Relaxed point defects in BaSn2O5 (P-1)

Each is one defect in a periodic cell, named by the atoms that it adds and removes. Nearby atoms may have rearranged, and its site needn't be the most stable one. Unless it was free, the lattice is the bulk crystal's, which may come from another functional.

Ba in place of one O atom (Ba9O39Sn16, charge +4), loosely relaxed in r2SCAN:
64
Lattice="-6.0849 4.6455 -5.7841 -7.5081 3.4498 6.2549 8.1045 8.0017 0.0324" pbc="T T T"
O 1.113 10.824 -4.787
O -4.26 7.948 -4.595
O -1.538 9.529 -4.602
Ba -6.12 4.599 -3.187
Ba 2.908 8.258 -2.523
Ba -2.717 8.12 -2.369
Ba -8.203 8.065 -2.261
O -1.642 6.124 -1.186
O 1.038 4.781 -1.087
O -7.083 6.19 -0.987
O 3.667 6.222 -1.004
O -4.938 8.183 -0.979
O -1.746 3.283 -0.929
O -4.542 4.886 -0.879
O 0.518 8.14 -0.947
O 0.956 11.352 -0.88
O -4.409 14.171 -0.867
O -10.323 8.133 -0.815
O 3.637 9.923 -0.802
O -4.564 11.278 -0.767
O -1.821 9.823 -0.686
O -7.247 10.006 -0.697
O -1.878 12.84 -0.731
Sn 0.102 6.346 -0.246
Sn -2.66 1.606 0.05
Sn 5.455 6.528 0.016
Sn 0.031 9.818 0.034
Sn -2.709 4.892 0.064
Sn 0.041 3.183 0.171
Sn -8.135 4.949 0.182
Sn 2.742 4.889 0.195
Sn -5.41 6.545 0.161
Sn -5.384 3.282 0.296
Sn -5.483 9.63 0.343
Sn -5.459 12.941 0.346
Sn -10.885 6.553 0.364
Sn -2.739 11.255 0.42
Sn -10.855 9.624 0.491
Sn -8.166 11.312 0.615
O -0.856 4.967 1.107
O -3.546 3.305 1.23
O -3.565 6.347 1.154
O 1.576 6.311 1.195
O -1.051 1.987 1.326
O -6.314 4.894 1.273
O -9.134 6.205 1.337
O 5.015 8.04 1.32
O -0.849 11.281 1.303
O 1.559 9.883 1.383
O -3.668 12.873 1.411
O -6.091 8.015 1.47
O -3.818 9.972 1.539
O -6.291 11.293 1.461
O -11.401 8.048 1.667
O -9.208 9.994 1.718
Ba 3.001 8.112 2.727
Ba -8.366 7.893 2.947
Ba -0.35 6.726 3.1
Ba -4.053 7.901 3.112
Ba 0.676 11.599 3.641
O -1.567 11.55 5.041
O -1.259 8.236 5.142
O -6.509 5.328 5.277
O -3.887 6.692 5.368

Ba in place of one O atom (Ba9O39Sn16, charge -2), loosely relaxed in r2SCAN:
64
Lattice="-6.0849 4.6455 -5.7841 -7.5081 3.4498 6.2549 8.1045 8.0017 0.0324" pbc="T T T"
O -1.334 9.327 -4.798
O 1.15 10.77 -4.822
O -3.884 4.38 -4.372
Ba -6.131 4.481 -3.128
Ba -5.36 9.513 -2.817
Ba -1.986 8.136 -2.534
Ba 2.64 7.939 -2.435
Ba -8.644 8.305 -2.14
O 1.028 5.721 -1.447
O 0.355 8.315 -1.154
O -1.74 6.117 -1.048
O -7.107 6.303 -0.993
O 3.526 9.834 -0.884
O -1.937 3.251 -0.764
O -4.591 4.835 -0.845
O -4.587 8.053 -0.794
O -1.834 10.002 -0.812
O 0.854 11.326 -0.835
O -4.419 14.103 -0.797
O -10.659 8.07 -0.737
O -6.944 9.77 -0.733
O -4.489 11.191 -0.726
O -1.913 12.9 -0.725
Sn 2.514 4.828 -0.256
Sn 5.445 6.364 -0.007
Sn -0.052 6.624 0.048
Sn -8.155 4.956 0.14
Sn 5.308 9.487 0.074
Sn 0.09 2.934 0.247
Sn -5.441 3.242 0.242
Sn -2.734 4.86 0.196
Sn -0.074 9.709 0.225
Sn -5.443 6.492 0.26
Sn -5.473 12.815 0.309
Sn -8.116 11.125 0.367
Sn -2.738 11.258 0.427
Sn -5.359 9.517 0.508
Sn -2.828 14.49 0.534
Sn -10.867 9.627 0.65
O 1.711 6.356 1.118
O 4.711 7.846 1.206
O -1.199 1.632 1.274
O -3.686 3.145 1.292
O -6.409 4.858 1.255
O -9.079 6.26 1.312
O -0.892 11.326 1.349
O -3.825 6.071 1.364
O -0.604 8.124 1.362
O 1.599 9.975 1.42
O -6.27 11.197 1.431
O -1.215 5.357 1.484
O -3.701 12.778 1.471
O -6.022 7.953 1.567
O -3.706 9.927 1.62
O -8.985 9.836 1.671
Ba 2.725 8.107 2.757
Ba -2.742 7.808 2.868
Ba -8.151 7.743 3.224
Ba 0.713 11.559 3.68
O -6.993 5.745 4.652
O -3.462 6.044 4.824
O -1.125 8.115 5.044
O -3.628 9.46 4.986
O -1.541 11.448 5.074

Ba in place of one O atom (Ba9O39Sn16, charge +3, atomic moments summing to 0.6 μB), loosely relaxed in r2SCAN:
64
Lattice="-6.0849 4.6455 -5.7841 -7.5081 3.4498 6.2549 8.1045 8.0017 0.0324" pbc="T T T"
O 1.121 10.816 -4.788
O -3.916 4.603 -4.592
O -4.255 7.951 -4.595
O -1.537 9.528 -4.619
Ba -6.142 4.575 -3.165
Ba 2.932 8.26 -2.542
Ba -2.707 8.128 -2.373
Ba -8.203 8.052 -2.26
O -1.666 6.117 -1.184
O 0.599 8.171 -1.198
O 0.983 4.878 -1.016
O -7.103 6.154 -0.978
O 3.683 6.226 -1.017
O -4.959 8.162 -0.983
O -1.751 3.286 -0.932
O -4.558 4.869 -0.872
O -4.398 14.176 -0.857
O -10.333 8.149 -0.808
O -1.808 9.9 -0.782
O 3.661 9.917 -0.814
O -4.567 11.278 -0.768
O 0.93 11.283 -0.825
O -7.266 9.992 -0.692
O -1.878 12.861 -0.719
Sn 0.056 6.52 -0.18
Sn 5.462 6.521 0.013
Sn -2.643 1.611 0.05
Sn -2.715 4.896 0.069
Sn 0.01 9.671 0.08
Sn 0.035 3.247 0.179
Sn -8.139 4.89 0.2
Sn 2.72 4.921 0.192
Sn -5.432 6.524 0.171
Sn -5.394 3.249 0.297
Sn -5.494 9.62 0.333
Sn -5.452 12.935 0.342
Sn -10.865 6.556 0.376
Sn -2.728 11.241 0.403
Sn -10.882 9.643 0.492
Sn -8.179 11.315 0.606
O -0.888 4.952 1.144
O -3.546 3.294 1.231
O -3.603 6.328 1.167
O 1.625 6.311 1.246
O -1.026 1.984 1.316
O -6.319 4.879 1.287
O -9.11 6.202 1.346
O 5.032 8.038 1.318
O -0.863 11.245 1.321
O 1.6 9.876 1.416
O -6.295 11.287 1.445
O -3.658 12.866 1.402
O -6.088 8.012 1.479
O -3.819 9.957 1.512
O -9.218 9.991 1.707
Ba 3.018 8.098 2.737
Ba -8.346 7.92 2.973
Ba -0.331 6.718 3.087
Ba -4.018 7.912 3.1
Ba 0.696 11.597 3.645
O -1.252 8.237 5.136
O -1.54 11.545 5.05
O -6.523 5.384 5.262
O -3.904 6.708 5.361

Ba in place of one O atom (Ba9O39Sn16, charge +1, atomic moments summing to 0.8 μB), loosely relaxed in r2SCAN:
64
Lattice="-6.0849 4.6455 -5.7841 -7.5081 3.4498 6.2549 8.1045 8.0017 0.0324" pbc="T T T"
O -4.317 8.029 -4.693
O 1.074 10.807 -4.745
O -1.747 9.65 -4.637
Ba -6.23 4.577 -3.202
Ba 2.754 8.181 -2.543
Ba -2.738 8.33 -2.447
Ba -8.163 8.227 -2.29
O 3.754 6.217 -1.22
O 0.479 8.142 -1.182
O 0.789 4.812 -1.127
O -7.182 6.171 -1.067
O -1.801 6.258 -1.11
O 5.943 8.085 -1.124
O -1.842 3.316 -0.961
O -4.948 8.186 -1.039
O -4.608 4.918 -0.921
O -10.487 8.12 -0.909
O 3.615 9.96 -0.896
O 0.868 11.304 -0.856
O -4.51 14.147 -0.851
O -1.814 9.981 -0.831
O -1.953 12.874 -0.77
O -7.304 9.996 -0.668
O -4.574 11.267 -0.746
Sn 2.669 4.944 -0.078
Sn -5.506 6.586 0.029
Sn -0.07 6.572 0.012
Sn -2.791 4.955 0.089
Sn 5.37 6.508 0.103
Sn -0.043 9.639 0.116
Sn 5.362 9.624 0.099
Sn -5.453 3.263 0.237
Sn -0.056 3.29 0.17
Sn -0.112 12.893 0.158
Sn -5.536 9.654 0.288
Sn -5.543 12.877 0.336
Sn -2.828 14.504 0.335
Sn -2.801 11.235 0.38
Sn -10.904 9.588 0.57
Sn -8.282 11.175 0.723
O 1.666 6.296 0.987
O -0.986 4.962 1.131
O -3.624 3.353 1.203
O -6.399 4.901 1.225
O -1.113 2.01 1.31
O -9.111 6.259 1.285
O -3.801 6.311 1.253
O -0.573 8.074 1.311
O 4.819 8.076 1.323
O -0.928 11.273 1.313
O -6.247 8.008 1.371
O 1.593 9.967 1.39
O -3.694 12.855 1.395
O -3.82 9.867 1.487
O -6.24 11.274 1.473
O -11.439 7.894 1.722
Ba 2.593 7.926 2.727
Ba -2.488 8.112 2.917
Ba -8.766 8.176 2.917
Ba -5.583 6.376 3.268
Ba 0.501 11.403 3.648
O -3.922 6.827 5.108
O -6.644 5.256 5.347
O -1.335 8.225 5.29

Ba in place of one O atom (Ba9O39Sn16, charge -1, atomic moments summing to 0.7 μB), loosely relaxed in r2SCAN:
64
Lattice="-6.0849 4.6455 -5.7841 -7.5081 3.4498 6.2549 8.1045 8.0017 0.0324" pbc="T T T"
O -1.4 9.328 -4.817
O 1.095 10.792 -4.827
Ba -6.109 4.441 -3.117
Ba -5.375 9.72 -2.712
Ba -2.077 8.136 -2.529
Ba 2.656 7.952 -2.415
Ba -8.535 8.215 -2.207
O 0.991 5.58 -1.405
O 0.347 8.29 -1.163
O -1.74 6.103 -1.1
O -7.082 6.289 -0.973
O -4.57 4.838 -0.871
O -10.615 8.035 -0.908
O 3.556 9.905 -0.946
O -4.605 8.106 -0.784
O -1.858 9.986 -0.757
O 0.842 11.327 -0.821
O -4.459 14.103 -0.826
O -1.752 3.206 -0.729
O -6.968 9.754 -0.663
O -4.498 11.223 -0.665
O -1.912 12.902 -0.725
Sn 2.533 4.792 -0.215
Sn 5.407 6.359 -0.033
Sn -0.044 6.606 0.019
Sn -2.717 4.84 0.14
Sn 5.292 9.477 0.056
Sn -5.447 3.259 0.229
Sn -8.158 4.972 0.16
Sn -0.08 9.692 0.227
Sn -5.411 6.509 0.255
Sn -5.492 12.839 0.339
Sn -10.947 6.533 0.417
Sn -10.889 9.675 0.359
Sn -8.129 11.118 0.387
Sn -2.736 11.294 0.462
Sn 0.034 2.902 0.553
Sn -5.36 9.537 0.564
O 1.746 6.32 1.08
O 4.622 7.845 1.129
O -3.66 3.172 1.223
O -6.395 4.879 1.267
O -3.764 6.085 1.315
O -9.119 6.301 1.304
O -1.325 1.597 1.398
O -1.144 5.26 1.388
O -0.558 8.082 1.379
O 1.609 9.976 1.406
O -0.882 11.344 1.365
O -6.29 11.216 1.473
O -3.705 12.854 1.477
O -5.977 7.943 1.613
O -11.516 8.022 1.623
O -9.069 9.845 1.642
O -3.709 9.978 1.668
Ba 2.726 8.121 2.754
Ba -2.75 7.828 2.856
Ba -8.156 7.818 3.169
Ba 0.699 11.542 3.674
O -3.454 6.024 4.776
O -3.661 9.419 4.964
O -1.559 11.449 5.048
O -6.673 5.443 5.148
O -1.143 8.09 5.058

Ba in place of one Sn atom (Ba9O40Sn15, charge -2), loosely relaxed in r2SCAN:
64
Lattice="-6.0849 4.6455 -5.7841 -7.5081 3.4498 6.2549 8.1045 8.0017 0.0324" pbc="T T T"
O -4.339 8.092 -4.718
O 1.132 10.757 -4.665
O -1.606 9.623 -4.595
O -1.552 6.702 -4.312
Ba -6.037 4.556 -3.171
Ba -2.804 8.137 -2.469
Ba 2.71 8.16 -2.511
Ba -7.946 8.079 -2.32
O -10.115 7.376 -1.193
O 3.777 6.352 -1.067
O 6.046 8.094 -1.084
O 0.843 5.027 -1.02
O -7.099 6.069 -0.956
O -1.746 6.254 -0.989
O 0.582 8.094 -1.022
O -1.919 3.356 -0.905
O -5.023 8.066 -0.932
O -4.597 4.863 -0.814
O 3.647 9.879 -0.843
O 0.908 11.184 -0.815
O -4.457 14.12 -0.806
O -1.821 9.752 -0.743
O -4.595 11.178 -0.709
O -1.903 12.601 -0.694
O -7.396 9.968 -0.598
Sn 0.005 3.312 0.04
Sn 2.69 4.989 0.004
Ba -10.853 9.467 0.015
Sn -2.663 1.626 0.087
Sn 5.459 6.545 0.138
Sn -2.762 4.939 0.151
Sn -0.025 6.539 0.177
Sn -0.027 9.554 0.227
Sn -0.052 12.766 0.191
Sn -5.399 3.202 0.299
Sn -5.506 6.495 0.32
Sn -5.602 9.584 0.331
Sn -2.792 11.065 0.411
Sn -5.476 12.87 0.352
Sn -2.705 14.329 0.402
Sn -8.215 11.375 0.657
O -0.943 1.942 1.223
O -0.946 4.889 1.194
O 1.749 6.327 1.178
O -3.562 3.261 1.262
O -6.365 4.785 1.309
O -3.747 6.236 1.34
O -9.044 6.029 1.397
O 4.936 8.087 1.388
O 1.641 9.908 1.447
O -0.915 11.123 1.375
O -3.67 12.693 1.421
O -6.181 8.002 1.507
O -0.606 8.02 1.452
O -6.302 11.292 1.473
O -3.901 9.826 1.553
O -11.427 7.636 1.734
Ba 2.73 8.018 2.836
Ba -8.352 7.919 3.028
Ba -2.743 8.002 2.961
Ba 0.6 11.503 3.605
O -6.968 5.648 4.758
O -3.739 7.051 5.186
O -1.236 8.318 5.242

Ba in place of one Sn atom (Ba9O40Sn15, charge -1, atomic moments summing to 0.8 μB), loosely relaxed in r2SCAN:
64
Lattice="-6.0849 4.6455 -5.7841 -7.5081 3.4498 6.2549 8.1045 8.0017 0.0324" pbc="T T T"
O -4.337 8.056 -4.73
O 1.14 10.77 -4.684
O -1.605 9.597 -4.61
O -1.59 6.671 -4.377
Ba -6.081 4.549 -3.139
Ba -2.796 8.124 -2.471
Ba 2.717 8.15 -2.507
Ba -7.85 8.119 -2.341
O 3.777 6.325 -1.076
O -10.049 7.423 -1.08
O 6.031 8.094 -1.08
O 0.839 5.007 -1.011
O -1.74 6.237 -1.004
O 0.582 8.09 -1.033
O -1.909 3.341 -0.904
O -7.108 6.079 -0.947
O -5.028 8.072 -0.943
O -4.604 4.855 -0.811
O -1.814 9.784 -0.778
O 3.64 9.877 -0.83
O 0.91 11.192 -0.808
O -4.416 14.16 -0.776
O -4.59 11.204 -0.716
O -1.9 12.652 -0.694
O -7.374 9.976 -0.612
Sn 2.692 4.976 -0.001
Ba -10.917 9.464 0.005
Sn -2.675 1.62 0.101
Sn -0.015 3.331 0.062
Sn -2.768 4.935 0.143
Sn 5.452 6.536 0.136
Sn -0.031 6.545 0.169
Sn -0.029 9.556 0.21
Sn -0.043 12.769 0.206
Sn -5.4 3.199 0.315
Sn -5.5 6.5 0.32
Sn -5.587 9.592 0.329
Sn -5.477 12.876 0.342
Sn -2.79 11.073 0.394
Sn -2.705 14.302 0.471
Sn -8.21 11.369 0.633
O -0.935 1.931 1.22
O -0.951 4.897 1.195
O 1.735 6.292 1.179
O -3.554 3.261 1.277
O -6.364 4.79 1.32
O -3.741 6.238 1.329
O -9.046 6.017 1.435
O -0.614 8.028 1.438
O 4.933 8.073 1.396
O -0.925 11.129 1.358
O -3.677 12.695 1.437
O -6.168 8.01 1.506
O -3.888 9.834 1.537
O 1.628 9.908 1.46
O -6.307 11.296 1.468
O -11.393 7.683 1.751
Ba 2.703 7.975 2.815
Ba -2.75 8.001 2.95
Ba -8.326 7.939 3.029
Ba 0.542 11.483 3.582
O -6.968 5.66 4.761
O -3.764 7.009 5.176
O -1.234 8.319 5.228

Sn in place of one O atom (Ba8O39Sn17, charge +2), loosely relaxed in r2SCAN:
64
Lattice="-6.0849 4.6455 -5.7841 -7.5081 3.4498 6.2549 8.1045 8.0017 0.0324" pbc="T T T"
O 1.113 10.808 -4.842
O -1.519 9.419 -4.69
O -4.27 7.786 -4.647
Ba -6.132 4.578 -3.198
Ba 2.82 8.207 -2.601
Ba -2.703 8.144 -2.461
Ba -8.294 8.008 -2.278
O 0.46 8.284 -1.391
O -1.743 6.098 -1.153
O -1.794 3.283 -0.934
O -4.571 4.882 -0.856
O -7.071 6.24 -0.922
O 3.564 6.251 -0.94
O -10.44 8.142 -0.898
O -4.864 8.147 -0.938
O 3.612 9.939 -0.918
O 0.903 11.402 -0.911
O -4.43 14.188 -0.906
O -7.196 9.926 -0.787
O -1.866 9.903 -0.786
O -4.56 11.268 -0.797
O 0.844 5.022 -0.74
O -1.877 12.921 -0.747
Sn -0.153 6.787 -0.094
Sn 0 9.777 -0.089
Sn 5.404 6.479 0.035
Sn 5.386 9.566 0.033
Sn -2.729 4.852 0.105
Sn -0.021 3.218 0.197
Sn -5.425 3.267 0.232
Sn 2.666 4.867 0.221
Sn -8.151 4.98 0.207
Sn -5.394 6.542 0.249
Sn -5.511 12.917 0.223
Sn -5.458 9.615 0.337
Sn -10.917 6.578 0.354
Sn -10.942 9.659 0.379
Sn -2.747 11.299 0.371
Sn -8.193 11.257 0.46
O -1.083 1.867 1.242
O -3.613 3.216 1.202
O -3.613 6.238 1.243
O -6.346 4.866 1.292
O 4.909 8.011 1.285
O 1.539 9.86 1.26
O -0.864 11.29 1.255
O -0.983 4.708 1.368
O -9.145 6.287 1.35
O -6.324 11.275 1.362
O -3.71 12.896 1.352
O -9.212 9.905 1.549
O -3.791 10.016 1.519
O -5.932 8.039 1.571
O -11.515 8.087 1.569
O 1.933 5.787 1.922
Sn 0.06 6.122 2.832
Ba 2.881 8.132 2.751
Ba -8.198 7.972 3.011
Ba -3.23 8.003 3.014
Ba 0.643 11.586 3.622
O -1.615 11.489 5.017
O -1.316 8.25 5.087
O -6.602 5.452 5.153
O -3.962 6.736 5.245

Sn in place of one O atom (Ba8O39Sn17, charge +4), loosely relaxed in r2SCAN:
64
Lattice="-6.0849 4.6455 -5.7841 -7.5081 3.4498 6.2549 8.1045 8.0017 0.0324" pbc="T T T"
O 1.1 10.932 -4.911
O -1.526 9.478 -4.663
O -4.224 7.84 -4.603
O -3.886 4.622 -4.504
Ba -6.17 4.623 -3.164
Ba 2.782 8.209 -2.492
Ba -2.693 8.105 -2.368
Ba -8.174 8.184 -2.318
O -1.749 3.275 -0.955
O -1.598 6.179 -1.03
O 3.615 6.193 -1.046
O -4.888 8.147 -0.959
O 0.944 4.808 -0.919
O -4.552 4.889 -0.898
O -7.111 6.273 -0.937
O 3.616 9.931 -0.882
O -7.101 10.196 -0.9
O 0.918 11.363 -0.887
O -10.411 8.018 -0.771
O 0.505 8.078 -0.753
O -1.801 9.919 -0.773
O -4.581 11.219 -0.827
O -1.9 12.986 -0.65
Sn 5.382 6.538 -0.044
Sn 5.425 9.608 0.018
Sn -2.709 4.872 0.064
Sn 0.059 6.348 0.137
Sn 0.017 9.813 0.073
Sn 0.021 3.167 0.205
Sn 2.718 4.844 0.17
Sn -8.086 4.952 0.199
Sn -5.398 6.546 0.202
Sn -5.375 3.281 0.258
Sn -5.439 9.63 0.297
Sn -5.509 12.972 0.348
Sn -2.728 11.308 0.355
Sn -10.911 9.621 0.469
Sn -8.201 11.276 0.544
Sn -10.653 6.593 0.628
O -3.552 3.262 1.196
O -0.907 4.84 1.208
O -3.617 6.262 1.186
O 4.993 8.036 1.249
O -1.092 1.948 1.314
O -6.296 4.883 1.27
O 1.701 6.205 1.328
O -0.875 11.303 1.292
O -3.71 13 1.311
O 1.585 9.942 1.363
O -6.309 11.321 1.4
O -8.958 6.155 1.548
O -5.969 8.081 1.517
O -3.809 10.096 1.513
O -9.15 9.871 1.585
Ba 3.006 8.114 2.689
Ba -3.61 7.97 3.011
Ba -8.141 8 3.08
Sn -0.16 7.177 3.54
Ba 0.646 11.545 3.618
O 0.975 8.995 4.29
O -1.642 11.536 4.96
O -1.398 8.173 5.097
O -6.578 5.272 5.293
O -3.937 6.653 5.291

Sn in place of one O atom (Ba8O39Sn17, charge +6), loosely relaxed in r2SCAN:
64
Lattice="-6.0849 4.6455 -5.7841 -7.5081 3.4498 6.2549 8.1045 8.0017 0.0324" pbc="T T T"
O 1.097 10.755 -4.782
O -4.189 7.761 -4.657
O -1.605 9.372 -4.641
Ba -6.553 4.494 -3.082
Ba -0.678 4.513 -2.752
Ba 2.689 8.114 -2.481
Ba -2.725 8.198 -2.33
O 3.736 6.152 -1.078
O 5.921 8.044 -1.145
O -1.701 6.183 -1.015
O 0.547 8.016 -0.965
O -1.822 3.213 -0.88
O -4.713 4.918 -0.898
O 3.564 9.899 -0.907
O 0.862 4.752 -0.823
O -4.915 8.081 -0.815
O 0.793 11.305 -0.8
O -4.474 14.243 -0.829
O -7.429 6.514 -0.732
O -1.816 9.878 -0.692
O -4.579 11.265 -0.692
O -1.879 12.84 -0.739
O -7.436 9.692 -0.559
O -10.195 8.105 -0.539
Sn -2.811 4.886 0.032
Sn 2.687 4.919 0.075
Sn 5.403 6.497 0.072
Sn 5.315 9.549 0.072
Sn -0.051 9.541 0.239
Sn -10.945 9.86 0.244
Sn -2.819 14.315 0.244
Sn -0.038 3.188 0.293
Sn -5.424 6.486 0.321
Sn -0.045 6.51 0.286
Sn -5.453 9.635 0.321
Sn 2.618 11.216 0.253
Sn -0.099 12.811 0.283
Sn -5.522 12.874 0.301
Sn -8.239 8.064 0.411
Sn -2.789 11.159 0.453
Sn -8.198 11.333 0.548
O -3.663 3.269 1.13
O -0.994 4.85 1.189
O -6.44 4.921 1.275
O 1.676 6.085 1.313
O -3.718 6.163 1.331
O -1.137 1.92 1.362
O -9.193 6.476 1.35
O -6.447 8.035 1.42
O 4.886 7.99 1.368
O 1.556 9.997 1.441
O -6.369 11.198 1.409
O -0.99 11.341 1.41
O -3.698 12.881 1.408
O -0.584 8.033 1.509
O -9.222 9.619 1.468
O -3.894 9.915 1.594
Ba 2.595 7.951 2.72
Ba -2.744 7.999 2.915
Ba -2.153 3.649 3.094
Ba 0.49 11.516 3.602
O -3.854 6.707 5.176
O -1.268 8.183 5.169
O -6.686 5.192 5.332

Sn in place of one O atom (Ba8O39Sn17, charge -2), loosely relaxed in r2SCAN:
64
Lattice="-6.0849 4.6455 -5.7841 -7.5081 3.4498 6.2549 8.1045 8.0017 0.0324" pbc="T T T"
O 1.161 10.799 -4.762
O -1.352 9.365 -4.719
O -3.831 4.365 -4.326
Ba -6.084 4.499 -3.092
Ba 2.652 7.895 -2.459
Ba -2.281 8.167 -2.433
Ba -8.429 8.181 -2.155
O 1.079 5.614 -1.32
O 3.854 6.015 -1.179
O 0.37 8.302 -1.214
O -1.75 6.085 -1.032
O -7.068 6.249 -0.961
O 3.521 9.832 -0.895
O -1.801 10.126 -0.904
O -1.925 3.235 -0.772
O -4.565 4.813 -0.8
O -4.572 8.021 -0.791
O 0.885 11.335 -0.831
O -7.096 9.852 -0.729
O -4.5 11.263 -0.705
O -1.886 12.942 -0.695
O -4.383 14.176 -0.745
O -10.453 8.12 -0.646
Sn 2.649 4.7 -0.186
Sn 5.453 6.382 0.048
Sn -0.089 6.68 -0.001
Sn 0.078 2.804 0.075
Sn 5.284 9.466 0.077
Sn -0.078 9.724 0.147
Sn -2.726 4.829 0.224
Sn -8.131 4.944 0.182
Sn -5.406 6.5 0.299
Sn -5.371 9.548 0.315
Sn 2.672 11.214 0.308
Sn -5.452 12.862 0.35
Sn -2.74 11.261 0.433
Sn -10.862 6.491 0.52
Sn -8.105 11.18 0.465
Sn -10.904 9.572 0.751
O -1.159 1.576 1.207
O 4.674 7.863 1.232
O -0.802 8.188 1.207
O -3.65 3.118 1.303
O -6.373 4.829 1.288
O -0.885 11.312 1.344
O -3.78 6.058 1.409
O -9.036 6.226 1.39
O 1.383 6.371 1.367
O 1.584 9.908 1.4
O -6.249 11.21 1.429
O -1.177 5.336 1.535
O -6.037 8.02 1.499
O -3.67 12.799 1.499
O -3.731 9.908 1.554
O -9.074 9.903 1.718
Sn 0.721 4.556 2.181
Ba 2.677 8.003 2.841
Ba -2.729 7.855 2.88
Ba -8.112 7.836 3.177
Ba 0.66 11.505 3.641
O -7.004 5.754 4.474
O -3.689 6.474 5.072
O -1.133 8.193 5.111
O -1.56 11.436 5.079

Sn in place of one O atom (Ba8O39Sn17, charge -4), loosely relaxed in r2SCAN:
64
Lattice="-6.0849 4.6455 -5.7841 -7.5081 3.4498 6.2549 8.1045 8.0017 0.0324" pbc="T T T"
O -1.384 9.264 -4.752
O 1.129 10.757 -4.767
O -3.954 4.365 -4.348
Ba -6.111 4.493 -3.064
Ba 2.678 7.893 -2.503
Ba -2.326 8.14 -2.504
Ba -8.54 8.265 -2.229
O 1.031 5.73 -1.422
O 0.409 8.402 -1.264
O -1.693 2.535 -1.229
O -1.721 6.174 -0.993
O -1.821 10.19 -1.01
O -7.071 6.349 -0.918
O 3.461 9.84 -0.939
O -4.501 11.296 -0.77
O 0.885 11.433 -0.827
O -4.43 14.243 -0.771
O -4.595 4.808 -0.721
O -4.509 7.992 -0.743
O -7.018 9.779 -0.746
O -1.884 13.033 -0.727
O -10.401 8.159 -0.576
Sn 2.514 4.725 -0.271
Sn 5.403 6.252 0.029
Sn -0.042 6.802 -0.017
Sn 5.22 9.368 0.046
Sn -0.108 9.829 0.06
Sn -0.187 2.896 0.196
Sn -8.131 5.024 0.187
Sn -5.414 3.204 0.335
Sn -2.575 4.846 0.335
Sn -5.372 6.483 0.343
Sn -5.332 9.527 0.322
Sn -2.755 11.313 0.344
Sn -5.456 12.874 0.308
Sn -8.095 11.083 0.447
Sn -10.889 6.547 0.514
Sn -10.965 9.69 0.752
O -0.797 8.314 1.142
O 1.608 6.421 1.17
O 4.647 7.722 1.185
O -1.275 1.557 1.302
O -6.408 4.869 1.348
O -0.938 11.387 1.282
O -9.076 6.239 1.435
O 1.443 9.986 1.392
O -6.206 11.202 1.388
O -3.68 12.817 1.445
O -3.935 2.552 1.542
O -3.78 6.032 1.501
O -3.68 9.931 1.499
O -5.985 8.018 1.554
O -0.976 5.785 1.771
O -8.899 9.835 1.792
Sn 0.724 4.812 2.301
Ba 2.724 8.2 2.765
Ba -2.664 7.848 2.87
Ba -8.131 7.84 3.203
Ba 0.5 11.656 3.694
O -3.596 6.288 5.004
O -3.687 9.369 4.994
O -1.676 11.26 5.048
O -6.514 5.426 5.078
O -1.134 8.125 5.09

Sn in place of one O atom (Ba8O39Sn17, charge +3, atomic moments summing to 0.7 μB), loosely relaxed in r2SCAN:
64
Lattice="-6.0849 4.6455 -5.7841 -7.5081 3.4498 6.2549 8.1045 8.0017 0.0324" pbc="T T T"
O 1.071 10.776 -4.811
O -1.558 9.463 -4.691
O -4.233 7.866 -4.635
Ba -6.158 4.567 -3.19
Ba 2.799 8.221 -2.569
Ba -2.678 8.074 -2.415
Ba -8.265 8.021 -2.318
O -1.671 6.121 -1.086
O -7.099 6.201 -0.965
O 3.628 6.225 -1.029
O -4.903 8.143 -0.963
O 0.586 8.115 -1.048
O -1.779 3.28 -0.932
O -4.58 4.862 -0.885
O 0.871 4.916 -0.87
O -10.398 8.134 -0.885
O 3.615 9.904 -0.88
O -7.155 10.024 -0.909
O -4.632 11.244 -0.902
O 0.886 11.308 -0.87
O -4.425 14.181 -0.89
O -1.841 9.879 -0.798
O -1.892 12.885 -0.759
Sn 5.407 6.512 0.012
Sn 5.413 9.591 0.037
Sn -2.743 4.862 0.082
Sn 2.674 4.881 0.139
Sn -0.034 6.534 0.09
Sn -0.015 9.705 0.06
Sn 0.002 3.222 0.2
Sn -5.427 3.251 0.242
Sn -8.155 4.934 0.184
Sn -5.43 6.518 0.212
Sn -5.47 9.581 0.343
Sn -2.73 11.28 0.338
Sn -5.502 12.943 0.264
Sn -10.898 6.572 0.351
Sn -10.919 9.642 0.4
Sn -8.205 11.297 0.475
O -3.597 3.239 1.196
O -3.655 6.247 1.205
O -1.073 1.931 1.288
O -6.355 4.869 1.268
O -0.943 4.863 1.273
O -9.14 6.244 1.331
O 4.96 8.027 1.287
O -6.331 11.253 1.336
O -0.893 11.27 1.284
O -3.714 12.852 1.33
O 1.559 9.914 1.372
O 1.618 6.148 1.452
O -5.989 8.025 1.535
O -9.167 9.9 1.531
O -3.819 10.029 1.464
O -11.487 8.074 1.595
Ba 2.929 8.159 2.701
Ba -8.236 7.93 3.01
Ba -3.333 8.006 2.973
Sn -0.072 6.425 3.243
Ba 0.669 11.597 3.613
O -1.573 11.511 5.027
O -1.282 8.219 5.063
O -6.582 5.404 5.214
O -3.938 6.719 5.235
